Relaxed structures: In0.375Ga0.625As0.3125P0.6875/AlAs on GaAs(001)

Each layer is strained to the substrate's lattice, and an alloy is one quasirandom cell.

A superlattice of the two layers (Al24As30Ga15In9P18), relaxed in r2SCAN:
96
Lattice="7.9917 0 0 0 7.9917 0 0 0 34.0975" pbc="T T T"
Ga 0.004 4.051 0.674
Ga 3.992 4.051 0.651
Ga 3.996 7.933 0.667
In 0 7.958 0.718
P 2.012 4.103 1.993
P 5.98 4.105 1.975
P 2.126 7.884 2.099
P 5.865 7.884 2.097
In 5.91 2.037 3.437
In 2.083 2.026 3.455
Ga 2.042 5.964 3.481
Ga 5.95 5.955 3.469
P 7.985 5.996 4.738
As 7.985 1.972 4.94
P 4.003 5.897 4.89
P 4.005 2.097 5.072
Ga 4.001 4.038 6.382
In 7.99 4.084 6.394
In 7.949 7.881 6.444
In 4.034 7.953 6.432
As 2.101 4.029 7.912
As 5.892 4.025 7.916
As 1.995 7.974 8.037
P 5.992 7.969 8.042
Ga 6.003 1.994 9.322
Ga 1.986 2.045 9.359
Ga 2.035 5.962 9.393
Ga 5.956 6.003 9.357
P 7.984 5.894 10.613
P 7.982 2.113 10.665
P 4.004 5.994 10.728
As 4.004 1.991 10.786
Ga 7.981 4.044 12.067
Ga 4.006 4.08 12.116
Ga 3.996 7.897 12.133
In 0.002 7.967 12.06
P 1.992 4.105 13.408
P 6 4.105 13.427
P 2.082 7.882 13.503
P 5.911 7.882 13.504
In 2.052 2.022 14.857
In 5.94 2.017 14.863
Ga 2.005 5.97 14.893
Ga 5.987 5.975 14.9
P 0.002 5.985 16.247
P 3.994 5.968 16.264
As 0.002 1.996 16.422
P 3.994 2.008 16.454
Al 3.994 7.945 17.645
Al 3.996 4.032 17.676
Al 0.001 4.074 17.688
Al 0.002 7.903 17.679
As 2.001 4.026 19.101
As 5.991 4.026 19.1
As 2.007 7.954 19.088
As 5.985 7.954 19.084
Al 1.997 1.992 20.482
Al 5.995 1.992 20.481
Al 2.006 5.993 20.544
Al 5.986 5.993 20.543
As 0 1.994 21.914
As 3.996 1.994 21.914
As 0 5.993 21.95
As 3.997 5.992 21.965
Al 0 0.005 23.353
Al 3.996 0.008 23.36
Al 0 3.987 23.353
Al 3.996 3.983 23.36
As 1.995 0.002 24.777
As 5.997 0.002 24.777
As 1.996 3.992 24.781
As 5.996 3.992 24.781
Al 1.995 1.994 26.199
Al 5.997 1.994 26.199
Al 1.995 5.996 26.201
Al 5.997 5.996 26.201
As 0 1.996 27.622
As 3.996 1.989 27.61
As 0 5.996 27.635
As 3.996 6.003 27.622
Al 0 3.987 29.048
Al 3.996 3.988 29.017
Al -0.001 0.01 29.056
Al 3.997 0.009 29.054
As 2.016 3.979 30.448
As 5.976 3.979 30.449
As 1.998 0.02 30.481
As 5.994 0.02 30.484
Al 2.015 2.015 31.922
Al 5.977 2.016 31.925
Al 2.008 5.981 31.851
Al 5.983 5.98 31.854
As 0.002 5.918 33.221
As 0.001 2.09 33.314
As 3.994 5.997 33.271
As 3.994 1.993 33.385
